Relaxed structures: CaMgGa3

Films of CaMgGa3 with (100) faces were cut to different thicknesses. Each has the bulk's composition, and bare surfaces. The in-plane lattice was held at the bulk's, and all atoms relaxed.

CaMgGa3 (I-4m2), relaxed in PBEsol:
{"group": "I-4m2", "cell": {"a": 4.23, "c": 11.365}, "sites": [["Ca", "2a", 0, 0, 0], ["Ga", "2d", 0, 0.5, 0.75], ["Ga", "4e", 0, 0, 0.3924], ["Mg", "2c", 0, 0.5, 0.25]]}

CaMgGa3 (I-4m2), relaxed in r2SCAN+D4:
{"group": "I-4m2", "cell": {"a": 4.238, "c": 11.333}, "sites": [["Ca", "2a", 0, 0, 0], ["Ga", "2d", 0, 0.5, 0.75], ["Ga", "4e", 0, 0, 0.392], ["Mg", "2c", 0, 0.5, 0.25]]}

The (100) surface of CaMgGa3 (I-4m2), 4.2 Å film, relaxed in r2SCAN:
10
Lattice="11.377 0 0 0 4.2565 0 0 0 15.1138" pbc="T T F"
Mg 8.668 0 5.806
Ga 10.412 2.128 6.087
Ca 5.217 2.128 6.88
Ga 1.412 2.128 7.027
Ga 2.733 0 7.32
Ga 8.422 2.128 7.793
Ga 7.1 0 8.087
Ca 10.905 0 8.234
Ga 4.724 0 9.027
Mg 2.98 2.128 9.308

The (100) surface of CaMgGa3 (I-4m2), 4.2 Å film, relaxed in PBEsol:
10
Lattice="11.3651 0 0 0 4.2304 0 0 0 15.1138" pbc="T T F"
Mg 8.609 0 5.832
Ga 10.383 2.115 6.082
Ca 5.245 2.115 6.906
Ga 1.417 2.115 6.967
Ga 2.758 0 7.26
Ga 8.441 2.115 7.854
Ga 7.1 0 8.147
Ca 10.928 0 8.208
Ga 4.701 0 9.032
Mg 2.926 2.115 9.282

The (100) surface of CaMgGa3 (I-4m2), 4.2 Å film, relaxed in r2SCAN+D4:
10
Lattice="11.3317 0 0 0 4.2386 0 0 0 15.1138" pbc="T T F"
Mg 8.62 0 5.807
Ga 10.371 2.119 6.08
Ca 5.197 2.119 6.874
Ga 1.412 2.119 7.01
Ga 2.73 0 7.313
Ga 8.396 2.119 7.801
Ga 7.078 0 8.104
Ca 10.863 0 8.239
Ga 4.705 0 9.034
Mg 2.954 2.119 9.307

The (100) surface of CaMgGa3 (I-4m2), 6.3 Å film, relaxed in r2SCAN (doubtful: the cells may differ in a second way, such as a distortion that only some of them made, so their differences needn't come from the stated change):
15
Lattice="11.377 0 0 0 4.2565 0 0 0 17.2275" pbc="T T F"
Ga 1.385 2.128 6.289
Mg 8.575 0 6.404
Ga 10.275 2.128 6.428
Ga 2.802 0 6.505
Ca 5.398 2.128 6.612
Ca 0.033 0 8.614
Ga 4.422 0 8.614
Ga 6.965 0 8.614
Mg 2.721 2.128 8.614
Ga 8.628 2.128 8.614
Ca 5.398 2.128 10.616
Ga 2.802 0 10.723
Mg 8.575 0 10.824
Ga 10.275 2.128 10.8
Ga 1.385 2.128 10.939

The (100) surface of CaMgGa3 (I-4m2), 6.3 Å film, relaxed in PBEsol (doubtful: the cells may differ in a second way, such as a distortion that only some of them made, so their differences needn't come from the stated change):
15
Lattice="11.3651 0 0 0 4.2304 0 0 0 17.2275" pbc="T T F"
Ga 1.387 2.115 6.246
Mg 8.542 0 6.387
Ga 10.263 2.115 6.44
Ga 2.838 0 6.487
Ca 5.419 2.115 6.647
Ca 0.006 0 8.614
Ga 4.408 0 8.614
Ga 6.953 0 8.614
Mg 2.681 2.115 8.614
Ga 8.612 2.115 8.614
Ca 5.419 2.115 10.581
Ga 2.838 0 10.741
Mg 8.542 0 10.84
Ga 10.263 2.115 10.787
Ga 1.387 2.115 10.982

The (100) surface of CaMgGa3 (I-4m2), 6.3 Å film, relaxed in r2SCAN+D4 (doubtful: the cells may differ in a second way, such as a distortion that only some of them made, so their differences needn't come from the stated change):
15
Lattice="11.3317 0 0 0 4.2386 0 0 0 17.2275" pbc="T T F"
Ga 1.378 2.119 6.287
Mg 8.529 0 6.381
Ga 10.229 2.119 6.412
Ga 2.795 0 6.51
Ca 5.385 2.119 6.607
Ca 0.014 0 8.614
Ga 4.413 0 8.614
Ga 6.954 0 8.614
Mg 2.705 2.119 8.614
Ga 8.604 2.119 8.614
Ca 5.385 2.119 10.621
Ga 2.795 0 10.717
Mg 8.529 0 10.847
Ga 10.229 2.119 10.815
Ga 1.378 2.119 10.941

The (100) surface of CaMgGa3 (I-4m2), 8.5 Å film, relaxed in r2SCAN:
20
Lattice="11.377 0 0 0 4.2565 0 0 0 19.3413" pbc="T T F"
Mg 8.681 0 6.104
Ga 10.354 2.128 6.25
Ga 1.447 2.128 6.496
Ca 5.213 2.128 6.648
Ga 2.748 0 6.805
Ga 6.95 0 8.172
Ga 8.617 2.128 8.321
Ca 11.355 0 8.58
Ga 4.462 0 8.738
Mg 2.748 2.128 8.918
Mg 8.437 0 10.423
Ga 10.15 2.128 10.604
Ca 5.667 2.128 10.761
Ga 2.928 0 11.021
Ga 1.261 2.128 11.169
Ga 8.436 2.128 12.536
Ca 10.901 0 12.694
Ga 7.135 0 12.846
Ga 4.666 0 13.092
Mg 2.993 2.128 13.237

The (100) surface of CaMgGa3 (I-4m2), 8.5 Å film, relaxed in PBEsol:
20
Lattice="11.3651 0 0 0 4.2304 0 0 0 19.3413" pbc="T T F"
Mg 8.663 0 6.099
Ga 10.351 2.115 6.256
Ga 1.456 2.115 6.479
Ca 5.212 2.115 6.69
Ga 2.757 0 6.823
Ga 6.938 0 8.177
Ga 8.603 2.115 8.321
Ca 11.337 0 8.577
Ga 4.461 0 8.767
Mg 2.73 2.115 8.917
Mg 8.412 0 10.424
Ga 10.143 2.115 10.575
Ca 5.655 2.115 10.765
Ga 2.921 0 11.021
Ga 1.255 2.115 11.164
Ga 8.44 2.115 12.518
Ca 10.894 0 12.652
Ga 7.139 0 12.863
Ga 4.668 0 13.085
Mg 2.98 2.115 13.243

The (100) surface of CaMgGa3 (I-4m2), 8.5 Å film, relaxed in r2SCAN+D4:
20
Lattice="11.3317 0 0 0 4.2386 0 0 0 19.3413" pbc="T T F"
Mg 8.633 0 6.103
Ga 10.306 2.119 6.258
Ga 1.439 2.119 6.498
Ca 5.203 2.119 6.649
Ga 2.739 0 6.811
Ga 6.926 0 8.186
Ga 8.583 2.119 8.331
Ca 11.307 0 8.581
Ga 4.449 0 8.742
Mg 2.739 2.119 8.911
Mg 8.405 0 10.43
Ga 10.114 2.119 10.599
Ca 5.641 2.119 10.76
Ga 2.918 0 11.01
Ga 1.26 2.119 11.155
Ga 8.405 2.119 12.53
Ca 10.869 0 12.692
Ga 7.105 0 12.844
Ga 4.64 0 13.083
Mg 2.967 2.119 13.238
